Relaxed crystal structures

Cs2LiTaS4 (C2), relaxed in r2SCAN:
{"group": "C2", "cell": {"a": 7.628, "b": 12.438, "c": 5.973, "beta": 112.33}, "sites": [["Ta", "2a", 0, 0, 0], ["Li", "2b", 0, 0.0092, 0.5], ["Cs", "2a", 0, 0.3566, 0], ["Cs", "2b", 0, 0.6515, 0.5], ["S", "4c", 0.188, 0.1045, 0.8716], ["S", "4c", 0.8176, 0.9004, 0.6754]]}

Cs6LiGa4NbS12 (C2), relaxed in r2SCAN:
{"group": "C2", "cell": {"a": 22.602, "b": 12.37, "c": 5.937, "beta": 112.69}, "sites": [["Nb", "2a", 0, 0.0018, 0], ["Li", "2b", 0, 0.0118, 0.5], ["Cs", "2a", 0, 0.3607, 0], ["Cs", "2b", 0, 0.65, 0.5], ["S", "4c", 0.0639, 0.1074, 0.8738], ["S", "4c", 0.9384, 0.9012, 0.6717], ["Ga", "4c", 0.3339, -0.0002, 0.0021], ["Ga", "4c", 0.3339, 0.0063, 0.5023], ["Cs", "4c", 0.3312, 0.3577, 0.0039], ["Cs", "4c", 0.3306, 0.6489, 0.4866], ["S", "4c", 0.3926, 0.1031, 0.8438], ["S", "4c", 0.274, 0.101, 0.1591], ["S", "4c", 0.2747, 0.9036, 0.6597], ["S", "4c", 0.3938, 0.9051, 0.3453]]}

Cs2InGaSe4 (C2), relaxed in r2SCAN:
{"group": "C2", "cell": {"a": 7.96, "b": 12.603, "c": 6.433, "beta": 114.25}, "sites": [["Ga", "2a", 0, 0, 0], ["In", "2b", 0, 0.0103, 0.5], ["Cs", "2a", 0, 0.3657, 0], ["Cs", "2b", 0, 0.6449, 0.5], ["Se", "4c", 0.1906, 0.111, 0.8737], ["Se", "4c", 0.8122, 0.8965, 0.6656]]}

K2InGaSeS3 (C2/c), relaxed in r2SCAN:
{"group": "C2/c", "cell": {"a": 10.926, "b": 10.865, "c": 15.058, "beta": 99.25}, "sites": [["K", "8f", 0.0203, 0.1694, 0.3901], ["K", "8f", 0.2228, 0.4286, 0.1109], ["Ga", "8f", 0.0996, 0.1935, 0.6539], ["In", "8f", 0.1515, 0.437, 0.8382], ["Se", "4e", 0, 0.4099, 0.25], ["Se", "4e", 0, 0.9361, 0.25], ["S", "8f", 0.0487, 0.3045, 0.9385], ["S", "8f", 0.185, 0.0565, 0.5643], ["S", "8f", 0.2484, 0.1881, 0.2674]]}

K2In2Se3 (C2/c), no spin, relaxed in r2SCAN:
{"group": "C2/c", "cell": {"a": 9.351, "b": 12.975, "c": 16.227, "beta": 98.31}, "sites": [["K", "8f", -0.0365, 0.1794, 0.4182], ["K", "8f", 0.2019, 0.4994, 0.0754], ["In", "8f", 0.0806, 0.2212, 0.6833], ["In", "8f", 0.137, 0.4638, 0.8062], ["Se", "8f", 0.0823, 0.3391, 0.9292], ["Se", "8f", 0.1743, 0.0752, 0.5944], ["Se", "8f", 0.1977, 0.1556, 0.2731]]}
